Relaxed structures from a DFT study of the reaction O-H* + HfCl4 → O-HfCl3* + HCl (first ligand exchange) on hydroxylated monoclinic ZrO2(001), with 7.5 bridging OH per nm²

They can include metastable forms and reference structures, such as a clean host or a free molecule. Learned potentials proposed many of the starting structures, and made any amorphous part.

A slab (H16O72Zr32), relaxed in r2SCAN+rVV10 with the first 36 atoms held:
120
Lattice="10.2553 0 0 0 10.4642 0 0 0 30" pbc="T T F"
H 3.344 1.965 6.001
H 8.471 1.965 6.001
H 3.344 7.197 6
H 8.47 7.197 6.002
O 3.894 1.322 6.456
O 9.021 1.323 6.457
O 3.893 6.554 6.456
O 9.021 6.554 6.457
H 0.603 0.282 6.557
H 5.73 0.278 6.562
H 0.602 5.511 6.561
H 5.73 5.51 6.561
O 4.349 3.903 6.783
O 9.478 3.904 6.783
O 4.349 9.136 6.783
O 9.477 9.136 6.783
O 1.222 0.825 7.076
O 6.349 0.824 7.077
O 1.222 6.057 7.077
O 6.349 6.056 7.077
Zr 3.026 5.014 7.702
Zr 8.153 5.014 7.702
Zr 3.026 10.246 7.702
Zr 8.154 10.246 7.702
Zr 5.121 2.435 7.93
Zr 10.249 2.435 7.93
Zr 5.122 7.667 7.93
Zr 10.249 7.667 7.93
O 1.74 3.493 8.247
O 6.868 3.492 8.246
O 1.74 8.725 8.247
O 6.868 8.724 8.246
O 3.649 1.244 9.036
O 8.777 1.244 9.037
O 3.649 6.476 9.036
O 8.777 6.476 9.037
O 4.069 3.925 9.339
O 9.196 3.925 9.339
O 4.069 9.157 9.339
O 9.196 9.157 9.339
O 0.861 1.637 9.843
O 5.989 1.638 9.844
O 0.862 6.869 9.843
O 5.989 6.87 9.843
Zr 2.497 2.8 10.24
Zr 7.624 2.8 10.241
Zr 2.496 8.032 10.24
Zr 7.624 8.032 10.241
Zr 4.759 0.224 10.676
Zr 9.886 0.224 10.676
Zr 4.759 5.456 10.676
Zr 9.886 5.456 10.676
O 1.31 4.28 10.997
O 6.438 4.28 10.996
O 1.311 9.513 10.996
O 6.439 9.513 10.996
O 3.188 1.337 11.628
O 8.315 1.336 11.628
O 3.187 6.569 11.628
O 8.315 6.568 11.628
O 3.659 3.878 11.924
O 8.786 3.878 11.924
O 3.659 9.111 11.923
O 8.787 9.11 11.923
O 0.404 0.931 12.565
O 5.531 0.931 12.565
O 0.403 6.163 12.565
O 5.531 6.163 12.565
Zr 2.092 4.993 12.877
Zr 7.22 4.993 12.877
Zr 2.092 10.225 12.877
Zr 7.22 10.225 12.877
Zr 4.348 2.424 13.314
Zr 9.476 2.424 13.314
Zr 4.348 7.656 13.314
Zr 9.476 7.656 13.314
O 0.874 3.56 13.692
O 6.002 3.56 13.692
O 0.874 8.792 13.692
O 6.002 8.791 13.692
O 2.769 1.297 14.223
O 7.896 1.297 14.223
O 2.769 6.529 14.223
O 7.897 6.529 14.223
O 3.213 3.981 14.506
O 8.34 3.981 14.506
O 3.213 9.213 14.506
O 8.34 9.213 14.506
O 5.079 1.763 15.329
O 10.207 1.763 15.328
O 5.079 6.996 15.329
O 10.207 6.996 15.329
Zr 1.72 2.783 15.615
Zr 6.847 2.782 15.615
Zr 1.72 8.015 15.615
Zr 6.847 8.015 15.615
Zr 3.805 0.22 15.86
Zr 8.933 0.22 15.859
Zr 3.806 5.453 15.86
Zr 8.933 5.453 15.86
O 0.508 4.427 16.428
O 5.635 4.427 16.428
O 0.509 9.66 16.427
O 5.636 9.659 16.428
O 2.472 1.321 16.788
O 7.601 1.322 16.788
O 2.474 6.554 16.789
O 7.601 6.554 16.788
H 1.125 4.994 16.926
H 6.253 4.994 16.925
H 1.125 10.231 16.922
H 6.253 10.227 16.925
O 2.955 3.897 17.086
O 8.083 3.898 17.086
O 2.956 9.13 17.086
O 8.083 9.129 17.086
H 3.495 3.251 17.547
H 8.623 3.251 17.547
H 3.497 8.482 17.545
H 8.623 8.482 17.547

A slab (Cl4H16HfO72Zr32), relaxed in r2SCAN+rVV10 with the first 36 atoms held:
125
Lattice="10.2553 0 0 0 10.4642 0 0 0 30" pbc="T T F"
H 3.344 1.965 6.001
H 8.471 1.965 6.001
H 3.344 7.197 6
H 8.47 7.197 6.002
O 3.894 1.322 6.456
O 9.021 1.323 6.457
O 3.893 6.554 6.456
O 9.021 6.554 6.457
H 0.603 0.282 6.557
H 5.73 0.278 6.562
H 0.602 5.511 6.561
H 5.73 5.51 6.561
O 4.349 3.903 6.783
O 9.478 3.904 6.783
O 4.349 9.136 6.783
O 9.477 9.136 6.783
O 1.222 0.825 7.076
O 6.349 0.824 7.077
O 1.222 6.057 7.077
O 6.349 6.056 7.077
Zr 3.026 5.014 7.702
Zr 8.153 5.014 7.702
Zr 3.026 10.246 7.702
Zr 8.154 10.246 7.702
Zr 5.121 2.435 7.93
Zr 10.249 2.435 7.93
Zr 5.122 7.667 7.93
Zr 10.249 7.667 7.93
O 1.74 3.493 8.247
O 6.868 3.492 8.246
O 1.74 8.725 8.247
O 6.868 8.724 8.246
O 3.649 1.244 9.036
O 8.777 1.244 9.037
O 3.649 6.476 9.036
O 8.777 6.476 9.037
O 4.07 3.924 9.347
O 9.201 3.928 9.336
O 4.071 9.156 9.331
O 9.196 9.155 9.334
O 5.99 1.642 9.838
O 5.984 6.874 9.849
O 0.853 1.655 9.858
O 0.852 6.889 9.856
Zr 2.491 2.811 10.248
Zr 7.625 2.804 10.236
Zr 2.501 8.032 10.237
Zr 7.624 8.029 10.236
Zr 4.76 0.224 10.665
Zr 9.883 0.217 10.67
Zr 4.76 5.454 10.685
Zr 9.896 5.453 10.676
O 1.348 4.333 10.969
O 6.452 4.296 10.982
O 1.319 9.52 10.979
O 6.441 9.516 10.982
O 3.185 1.34 11.629
O 8.317 1.343 11.622
O 8.322 6.569 11.633
O 3.181 6.573 11.65
O 8.804 3.88 11.911
O 3.66 9.111 11.906
O 8.78 9.104 11.914
O 3.667 3.891 11.953
O 5.531 0.926 12.543
O 0.377 0.876 12.566
O 0.393 6.128 12.604
O 5.529 6.153 12.575
Zr 2.097 4.991 12.906
Zr 7.233 4.99 12.88
Zr 2.1 10.238 12.854
Zr 7.214 10.219 12.867
Zr 4.362 2.415 13.312
Zr 9.49 2.422 13.283
Zr 9.446 7.644 13.312
Zr 4.337 7.653 13.306
O 1.007 3.397 13.537
O 6.04 3.518 13.638
O 0.872 8.784 13.678
O 5.985 8.79 13.677
O 2.773 1.287 14.227
O 7.921 1.287 14.205
O 7.88 6.528 14.229
O 2.754 6.529 14.282
O 8.37 3.988 14.492
O 3.203 9.226 14.478
O 8.323 9.216 14.491
O 3.27 3.985 14.616
O 5.114 1.715 15.257
O 10.224 1.751 15.303
O 5.043 6.998 15.297
O 10.142 7.074 15.329
Zr 1.659 8.068 15.546
Zr 1.715 2.746 15.566
Zr 6.888 2.729 15.555
Zr 6.828 8.029 15.635
Zr 3.838 0.212 15.848
Zr 8.93 0.201 15.856
O 0.559 4.485 15.943
Zr 3.875 5.488 15.914
Zr 8.892 5.488 15.906
O 5.61 4.323 16.303
H 1.121 5.21 16.284
O 0.526 9.703 16.424
O 5.661 9.695 16.42
O 7.547 1.244 16.759
O 2.575 1.392 16.807
O 2.205 6.435 16.8
O 7.453 6.533 16.764
H 6.295 10.316 16.841
H 6.168 4.866 16.891
O 2.989 9.026 16.949
H 1.153 10.286 16.887
O 8.115 3.817 16.98
O 8.137 9.083 17.053
O 2.745 4.058 17.33
H 8.619 8.469 17.615
H 3.199 3.343 17.798
H 8.192 3.59 17.909
H 2.955 8.841 17.899
Cl 9.958 5.848 18.521
Cl 4.637 6.155 18.467
Hf 2.174 5.771 18.742
Cl 2.11 7.853 19.883
Cl 2.269 4.101 20.4

A slab (Cl4H16HfO72Zr32), relaxed in r2SCAN+rVV10 with the first 36 atoms held:
125
Lattice="10.2553 0 0 0 10.4642 0 0 0 30" pbc="T T F"
H 3.344 1.965 6.001
H 8.471 1.965 6.001
H 3.344 7.197 6
H 8.47 7.197 6.002
O 3.894 1.322 6.456
O 9.021 1.323 6.457
O 3.893 6.554 6.456
O 9.021 6.554 6.457
H 0.603 0.282 6.557
H 5.73 0.278 6.562
H 0.602 5.511 6.561
H 5.73 5.51 6.561
O 4.349 3.903 6.783
O 9.478 3.904 6.783
O 4.349 9.136 6.783
O 9.477 9.136 6.783
O 1.222 0.825 7.076
O 6.349 0.824 7.077
O 1.222 6.057 7.077
O 6.349 6.056 7.077
Zr 3.026 5.014 7.702
Zr 8.153 5.014 7.702
Zr 3.026 10.246 7.702
Zr 8.154 10.246 7.702
Zr 5.121 2.435 7.93
Zr 10.249 2.435 7.93
Zr 5.122 7.667 7.93
Zr 10.249 7.667 7.93
O 1.74 3.493 8.247
O 6.868 3.492 8.246
O 1.74 8.725 8.247
O 6.868 8.724 8.246
O 3.649 1.244 9.036
O 8.777 1.244 9.037
O 3.649 6.476 9.036
O 8.777 6.476 9.037
O 4.067 3.923 9.349
O 9.198 3.923 9.342
O 4.069 9.155 9.333
O 9.195 9.156 9.336
O 0.864 1.635 9.84
O 5.994 1.635 9.831
O 0.865 6.866 9.838
O 5.99 6.867 9.844
Zr 2.493 2.8 10.246
Zr 7.62 2.803 10.24
Zr 2.497 8.032 10.234
Zr 7.624 8.031 10.238
Zr 4.759 0.228 10.668
Zr 9.878 0.225 10.671
Zr 4.764 5.455 10.682
Zr 9.898 5.453 10.678
O 1.322 4.281 11.005
O 6.442 4.282 11.001
O 1.296 9.503 10.997
O 6.43 9.505 10.994
O 3.184 1.336 11.63
O 8.314 1.343 11.622
O 3.188 6.572 11.635
O 8.322 6.565 11.633
O 8.796 3.884 11.93
O 3.648 9.118 11.902
O 8.774 9.11 11.915
O 3.665 3.886 11.957
O 5.543 0.952 12.532
O 0.4 0.938 12.552
O 0.419 6.159 12.563
O 5.535 6.169 12.567
Zr 2.111 4.987 12.903
Zr 7.226 4.99 12.896
Zr 2.082 10.235 12.857
Zr 7.219 10.232 12.869
Zr 4.364 2.416 13.331
Zr 9.488 2.442 13.309
Zr 9.444 7.626 13.304
Zr 4.332 7.659 13.291
O 0.936 3.517 13.682
O 6.021 3.545 13.685
O 0.832 8.81 13.706
O 5.952 8.844 13.702
O 2.766 1.296 14.227
O 7.933 1.297 14.212
O 7.858 6.544 14.23
O 2.759 6.532 14.252
O 8.358 4.001 14.523
O 3.174 9.214 14.458
O 8.318 9.218 14.49
O 3.255 3.984 14.614
O 5.132 1.672 15.262
O 10.238 1.723 15.309
O 5.028 7.025 15.279
O 10.168 6.96 15.261
Zr 1.659 8.024 15.547
Zr 1.731 2.679 15.614
Zr 6.899 2.727 15.589
Zr 6.812 8.053 15.618
Zr 3.858 0.152 15.838
H 1.007 5.24 15.837
Zr 8.957 0.183 15.864
Zr 3.91 5.496 15.923
Zr 8.813 5.51 15.968
O 0.569 4.485 16.272
O 5.619 4.291 16.355
O 0.547 9.653 16.43
O 5.65 9.665 16.505
O 2.187 6.365 16.74
O 7.351 6.532 16.742
O 2.594 1.282 16.794
O 7.6 1.251 16.772
H 6.287 10.26 16.948
O 3.001 8.947 16.972
O 8.143 9.066 17.039
H 1.149 10.159 17.003
O 8.078 3.853 17.071
H 6.101 4.736 17.074
O 2.902 3.851 17.201
H 3.458 8.4 17.624
H 8.6 8.473 17.645
H 3.456 3.201 17.653
H 8.598 3.352 17.715
Hf 1.64 5.134 18.336
Cl 9.804 6.436 18.385
Cl 4.344 6.072 18.455
Cl 0.503 2.992 18.77
Cl 1.916 5.533 20.622

A slab (Cl4H16HfO72Zr32), relaxed in r2SCAN+rVV10 with the first 36 atoms held:
125
Lattice="10.2553 0 0 0 10.4642 0 0 0 30" pbc="T T F"
H 3.344 1.965 6.001
H 8.471 1.965 6.001
H 3.344 7.197 6
H 8.47 7.197 6.002
O 3.894 1.322 6.456
O 9.021 1.323 6.457
O 3.893 6.554 6.456
O 9.021 6.554 6.457
H 0.603 0.282 6.557
H 5.73 0.278 6.562
H 0.602 5.511 6.561
H 5.73 5.51 6.561
O 4.349 3.903 6.783
O 9.478 3.904 6.783
O 4.349 9.136 6.783
O 9.477 9.136 6.783
O 1.222 0.825 7.076
O 6.349 0.824 7.077
O 1.222 6.057 7.077
O 6.349 6.056 7.077
Zr 3.026 5.014 7.702
Zr 8.153 5.014 7.702
Zr 3.026 10.246 7.702
Zr 8.154 10.246 7.702
Zr 5.121 2.435 7.93
Zr 10.249 2.435 7.93
Zr 5.122 7.667 7.93
Zr 10.249 7.667 7.93
O 1.74 3.493 8.247
O 6.868 3.492 8.246
O 1.74 8.725 8.247
O 6.868 8.724 8.246
O 3.649 1.244 9.036
O 8.777 1.244 9.037
O 3.649 6.476 9.036
O 8.777 6.476 9.037
O 4.067 3.923 9.341
O 9.199 3.926 9.334
O 4.068 9.158 9.342
O 9.199 9.155 9.337
O 0.862 1.64 9.845
O 5.986 1.641 9.845
O 0.859 6.876 9.845
O 5.989 6.872 9.843
Zr 2.495 2.803 10.245
Zr 7.625 2.8 10.232
Zr 2.495 8.036 10.242
Zr 7.625 8.032 10.24
Zr 4.759 0.226 10.678
Zr 9.895 0.217 10.675
Zr 4.759 5.456 10.674
Zr 9.886 5.457 10.672
O 1.319 4.294 10.986
O 6.437 4.279 10.987
O 1.32 9.515 11.002
O 6.445 9.524 10.982
O 3.184 1.341 11.645
O 8.318 1.335 11.625
O 3.184 6.572 11.632
O 8.321 6.572 11.625
O 3.656 3.885 11.935
O 8.783 3.877 11.906
O 3.661 9.116 11.933
O 8.794 9.112 11.921
O 0.405 0.915 12.56
O 5.525 0.924 12.57
O 0.406 6.156 12.567
O 5.528 6.156 12.554
Zr 2.097 5.004 12.874
Zr 7.218 4.989 12.867
Zr 2.107 10.235 12.896
Zr 7.215 10.21 12.879
Zr 4.35 2.42 13.326
Zr 9.441 2.398 13.282
Zr 4.349 7.653 13.309
Zr 9.491 7.663 13.314
O 0.884 3.522 13.639
O 6.03 8.739 13.644
O 5.989 3.577 13.692
O 0.916 8.781 13.693
O 7.873 1.285 14.213
O 2.767 6.541 14.231
O 7.912 6.515 14.21
O 2.755 1.301 14.277
O 3.191 4 14.542
O 8.344 3.966 14.486
O 3.264 9.233 14.543
O 8.354 9.205 14.5
O 10.193 1.739 15.256
O 5.05 1.788 15.289
O 5.077 6.952 15.311
O 10.203 7.023 15.314
Zr 1.631 2.8 15.53
Zr 6.853 2.78 15.62
Zr 1.72 8.022 15.622
Zr 6.871 7.981 15.59
Zr 8.937 5.453 15.843
Zr 3.86 0.224 15.918
Zr 8.91 0.211 15.88
Zr 3.789 5.483 15.874
O 5.699 9.657 16.245
O 0.583 4.504 16.294
O 0.474 9.633 16.426
O 5.565 4.365 16.474
H 1.189 5.173 16.7
O 2.298 1.254 16.831
O 7.608 1.349 16.767
O 2.375 6.459 16.783
O 7.626 6.562 16.777
H 1.088 10.265 16.847
H 6.203 10.099 16.949
O 8.071 3.924 17.048
O 3 9.078 17.033
H 3.908 3.286 17.106
H 6.166 4.827 17.084
O 8.041 9.127 17.08
O 3.01 3.666 17.166
H 8.573 3.337 17.63
H 8.54 8.524 17.636
H 2.835 9.087 17.986
Cl 4.829 1.266 18.336
Cl 0.097 2.388 18.625
Hf 2.465 1.985 18.773
Cl 2.126 10.4 19.909
Cl 3.058 3.573 20.391

A slab (Cl4H16HfO72Zr32), relaxed in r2SCAN+rVV10 with the first 36 atoms held:
125
Lattice="10.2553 0 0 0 10.4642 0 0 0 30" pbc="T T F"
H 3.344 1.965 6.001
H 8.471 1.965 6.001
H 3.344 7.197 6
H 8.47 7.197 6.002
O 3.894 1.322 6.456
O 9.021 1.323 6.457
O 3.894 6.554 6.456
O 9.021 6.554 6.456
H 0.603 0.282 6.557
H 5.73 0.278 6.562
H 0.602 5.511 6.561
H 5.73 5.51 6.561
O 4.349 3.903 6.783
O 9.478 3.904 6.783
O 4.349 9.136 6.783
O 9.477 9.136 6.783
O 1.222 0.825 7.076
O 6.349 0.824 7.078
O 1.222 6.057 7.077
O 6.349 6.056 7.077
Zr 3.026 5.014 7.702
Zr 8.153 5.014 7.702
Zr 3.026 10.246 7.702
Zr 8.154 10.246 7.702
Zr 5.121 2.435 7.93
Zr 10.249 2.435 7.93
Zr 5.122 7.667 7.93
Zr 10.249 7.667 7.93
O 1.74 3.493 8.247
O 6.868 3.492 8.246
O 1.74 8.725 8.247
O 6.868 8.724 8.246
O 3.649 1.244 9.036
O 8.777 1.244 9.037
O 3.649 6.476 9.036
O 8.777 6.476 9.036
O 4.068 3.923 9.335
O 9.199 3.923 9.332
O 4.074 9.16 9.336
O 9.197 9.156 9.347
O 0.857 1.64 9.849
O 0.863 6.872 9.837
O 5.98 1.657 9.856
O 5.981 6.886 9.859
Zr 2.497 2.796 10.237
Zr 7.629 2.799 10.238
Zr 2.497 8.036 10.236
Zr 7.619 8.043 10.248
Zr 4.768 0.222 10.676
Zr 9.888 0.222 10.686
Zr 4.755 5.449 10.671
Zr 9.888 5.456 10.665
O 1.312 4.281 10.983
O 6.446 4.286 10.981
O 1.322 9.525 10.985
O 6.475 9.563 10.97
O 3.194 1.336 11.633
O 3.19 6.575 11.622
O 8.313 6.572 11.629
O 8.309 1.341 11.65
O 3.651 3.872 11.915
O 8.788 3.879 11.907
O 3.676 9.112 11.912
O 8.794 9.123 11.954
O 0.405 6.161 12.54
O 0.402 0.923 12.573
O 5.522 0.897 12.603
O 5.505 6.109 12.566
Zr 2.085 4.985 12.868
Zr 7.226 5.004 12.855
Zr 2.105 10.221 12.881
Zr 7.225 10.222 12.906
Zr 4.318 2.409 13.313
Zr 9.465 2.42 13.306
Zr 9.489 7.645 13.312
Zr 4.362 7.654 13.284
O 6.133 8.633 13.54
O 0.907 8.756 13.643
O 0.854 3.564 13.68
O 5.998 3.552 13.68
O 2.751 1.295 14.23
O 2.794 6.518 14.205
O 7.9 6.519 14.227
O 7.883 1.296 14.282
O 3.194 3.981 14.492
O 8.329 3.992 14.478
O 3.239 9.219 14.494
O 8.396 9.216 14.618
O 5.016 1.836 15.329
O 10.173 1.765 15.297
O 10.244 6.939 15.253
O 5.098 6.982 15.303
Zr 6.787 2.833 15.547
Zr 1.7 2.799 15.637
Zr 1.76 7.96 15.555
Zr 6.843 7.979 15.567
Zr 8.965 5.443 15.848
Zr 3.761 0.256 15.911
Zr 9.005 0.255 15.915
Zr 3.804 5.432 15.855
O 5.68 9.71 15.956
O 0.474 9.54 16.311
H 6.244 10.436 16.291
O 0.532 4.462 16.427
O 5.653 4.469 16.423
O 7.336 1.201 16.801
O 2.335 1.315 16.768
O 2.429 6.483 16.762
O 7.704 6.625 16.808
O 8.116 3.792 16.95
H 6.281 5.049 16.888
H 1.164 5.078 16.854
H 1.02 10.05 16.937
O 2.97 9.06 16.99
O 3.007 3.86 17.059
O 7.873 9.29 17.332
H 3.489 3.241 17.615
H 8.329 8.575 17.8
H 8.082 3.606 17.9
H 3.106 8.774 17.895
Cl 4.835 0.614 18.528
Cl 9.77 0.922 18.465
Hf 7.305 0.536 18.744
Cl 7.249 2.619 19.884
Cl 7.407 9.332 20.403

A slab (Cl3H15HfO72Zr32), relaxed in r2SCAN+rVV10 with the first 36 atoms held:
123
Lattice="10.2553 0 0 0 10.4642 0 0 0 30" pbc="T T F"
H 3.344 1.965 6.001
H 8.471 1.965 6.001
H 3.344 7.197 6
H 8.47 7.197 6.002
O 3.894 1.322 6.456
O 9.021 1.323 6.457
O 3.894 6.554 6.456
O 9.021 6.554 6.456
H 0.603 0.282 6.557
H 5.73 0.278 6.562
H 0.602 5.511 6.561
H 5.73 5.51 6.561
O 4.349 3.903 6.783
O 9.478 3.904 6.783
O 4.349 9.136 6.783
O 9.477 9.136 6.783
O 1.222 0.825 7.076
O 6.349 0.824 7.078
O 1.222 6.057 7.077
O 6.349 6.056 7.077
Zr 3.026 5.014 7.702
Zr 8.153 5.014 7.702
Zr 3.026 10.246 7.702
Zr 8.154 10.246 7.702
Zr 5.121 2.435 7.93
Zr 10.249 2.435 7.93
Zr 5.122 7.667 7.93
Zr 10.249 7.667 7.93
O 1.74 3.493 8.247
O 6.868 3.492 8.246
O 1.74 8.725 8.247
O 6.868 8.724 8.246
O 3.649 1.244 9.036
O 8.777 1.244 9.037
O 3.649 6.476 9.036
O 8.777 6.476 9.036
O 4.069 3.924 9.346
O 9.196 3.924 9.341
O 4.068 9.157 9.336
O 9.197 9.155 9.335
O 0.864 1.635 9.84
O 5.989 1.641 9.841
O 0.864 6.866 9.837
O 5.987 6.871 9.849
Zr 2.496 2.799 10.243
Zr 7.62 2.804 10.243
Zr 2.495 8.032 10.236
Zr 7.624 8.033 10.239
Zr 4.759 0.226 10.671
Zr 9.885 0.223 10.672
Zr 4.763 5.454 10.685
Zr 9.888 5.455 10.672
O 1.315 4.281 10.998
O 6.442 4.283 11.004
O 1.304 9.504 10.998
O 6.438 9.515 10.99
O 3.189 1.338 11.625
O 8.313 1.339 11.629
O 3.188 6.574 11.634
O 8.32 6.568 11.624
O 3.659 3.882 11.946
O 8.789 3.882 11.931
O 3.655 9.119 11.914
O 8.784 9.111 11.916
O 0.402 0.932 12.553
O 5.534 0.933 12.558
O 0.417 6.167 12.551
O 5.528 6.157 12.579
Zr 2.086 4.986 12.883
Zr 7.233 4.997 12.901
Zr 2.092 10.237 12.873
Zr 7.219 10.223 12.874
Zr 4.363 2.416 13.327
Zr 9.463 2.417 13.307
Zr 9.468 7.644 13.304
Zr 4.337 7.666 13.295
O 0.893 3.533 13.675
O 6.017 3.56 13.702
O 0.868 8.802 13.712
O 5.993 8.787 13.676
O 2.777 1.289 14.214
O 7.895 1.298 14.224
O 2.759 6.524 14.242
O 7.918 6.535 14.216
O 8.367 3.992 14.533
O 3.2 9.211 14.493
O 8.334 9.216 14.49
O 3.224 3.97 14.555
O 10.212 1.713 15.29
O 5.098 1.75 15.318
O 5.036 7.006 15.304
O 10.22 6.981 15.283
Zr 1.646 2.781 15.614
Zr 6.881 2.769 15.629
Zr 1.695 8.02 15.575
Zr 6.842 8.004 15.604
Zr 3.875 5.443 15.811
Zr 3.81 0.226 15.856
Zr 8.925 0.192 15.868
Zr 8.966 5.45 15.941
O 0.568 4.408 16.397
O 5.633 4.423 16.404
O 0.513 9.643 16.413
O 5.629 9.654 16.423
O 7.42 6.46 16.703
O 7.581 1.273 16.785
O 2.531 1.378 16.783
H 6.267 5.064 16.808
O 2.422 6.435 16.837
H 6.252 10.228 16.908
O 2.943 9.066 17.028
O 8.099 9.056 17.045
H 1.107 10.14 17.001
O 8.106 3.854 17.084
O 2.989 3.929 17.207
H 8.609 8.463 17.608
H 3.48 3.241 17.671
H 8.581 3.328 17.737
H 3.358 8.549 17.723
Hf 1.468 5.091 18.153
Cl 9.837 6.586 18.461
Cl 0.548 3.116 19.195
Cl 2.958 5.749 19.896

A slab (Cl3H15HfO72Zr32), relaxed in r2SCAN+rVV10 with the first 36 atoms held:
123
Lattice="10.2553 0 0 0 10.4642 0 0 0 30" pbc="T T F"
H 3.344 1.965 6.001
H 8.471 1.965 6.001
H 3.344 7.197 6
H 8.47 7.197 6.002
O 3.894 1.322 6.456
O 9.021 1.323 6.457
O 3.893 6.554 6.456
O 9.021 6.554 6.457
H 0.603 0.282 6.557
H 5.73 0.278 6.562
H 0.602 5.511 6.561
H 5.73 5.51 6.561
O 4.349 3.903 6.783
O 9.478 3.904 6.783
O 4.349 9.136 6.783
O 9.477 9.136 6.783
O 1.222 0.825 7.076
O 6.349 0.824 7.077
O 1.222 6.057 7.077
O 6.349 6.056 7.077
Zr 3.026 5.014 7.702
Zr 8.153 5.014 7.702
Zr 3.026 10.246 7.702
Zr 8.154 10.246 7.702
Zr 5.121 2.435 7.93
Zr 10.249 2.435 7.93
Zr 5.122 7.667 7.93
Zr 10.249 7.667 7.93
O 1.74 3.493 8.247
O 6.868 3.492 8.246
O 1.74 8.725 8.247
O 6.868 8.724 8.246
O 3.649 1.244 9.036
O 8.777 1.244 9.037
O 3.649 6.476 9.036
O 8.777 6.476 9.037
O 4.073 3.926 9.335
O 9.194 3.924 9.342
O 4.067 9.155 9.336
O 9.196 9.157 9.337
O 0.864 1.633 9.84
O 5.988 1.639 9.842
O 0.86 6.87 9.842
O 5.989 6.873 9.848
Zr 2.501 2.796 10.233
Zr 7.621 2.803 10.245
Zr 2.494 8.031 10.239
Zr 7.626 8.034 10.242
Zr 4.762 0.217 10.672
Zr 9.88 0.227 10.675
Zr 4.767 5.454 10.678
Zr 9.882 5.457 10.677
O 1.312 4.283 10.979
O 6.45 4.294 10.997
O 1.298 9.503 11.003
O 6.44 9.507 10.996
O 3.189 1.329 11.623
O 8.313 1.34 11.628
O 3.186 6.569 11.635
O 8.311 6.571 11.642
O 3.665 3.871 11.903
O 8.795 3.887 11.935
O 3.647 9.111 11.917
O 8.786 9.109 11.92
O 5.541 0.925 12.544
O 0.398 0.936 12.559
O 0.407 6.163 12.557
O 5.518 6.154 12.589
Zr 2.096 4.978 12.848
Zr 7.229 4.997 12.901
Zr 2.08 10.232 12.867
Zr 7.231 10.235 12.874
Zr 4.371 2.412 13.294
Zr 9.491 2.446 13.328
Zr 9.455 7.64 13.32
Zr 4.325 7.653 13.317
O 0.926 3.53 13.669
O 6.033 3.53 13.657
O 0.846 8.802 13.72
O 5.956 8.827 13.696
O 2.784 1.297 14.215
O 7.919 1.314 14.224
O 2.716 6.5 14.256
O 7.862 6.567 14.255
O 3.263 3.958 14.482
O 8.344 4.031 14.533
O 3.174 9.212 14.486
O 8.316 9.235 14.489
O 5.102 1.741 15.288
O 10.238 1.743 15.314
O 4.983 7.046 15.316
O 10.198 6.958 15.293
Zr 1.774 2.693 15.619
Zr 6.877 2.763 15.608
H 0.889 5.234 15.616
Zr 1.687 8.038 15.592
Zr 6.773 8.067 15.613
Zr 3.853 0.188 15.844
Zr 3.842 5.385 15.812
Zr 8.95 0.209 15.866
Zr 8.789 5.542 15.984
O 0.531 4.527 16.181
O 5.65 4.445 16.319
O 0.538 9.662 16.426
O 5.66 9.707 16.49
O 2.509 1.238 16.769
O 7.582 1.275 16.776
H 6.226 5.096 16.785
O 7.287 6.531 16.772
O 2.376 6.452 16.858
H 1.161 10.244 16.904
H 6.302 10.317 16.911
O 2.904 3.946 17.039
O 3.01 9.009 16.989
O 8.141 9.057 17.017
O 8.083 3.874 17.066
H 8.589 3.374 17.721
H 8.588 8.489 17.653
H 3.346 8.532 17.751
Hf 1.635 4.992 18.131
Cl 9.834 6.405 18.412
Cl 0.442 2.928 18.697
Cl 2.892 5.577 20.025
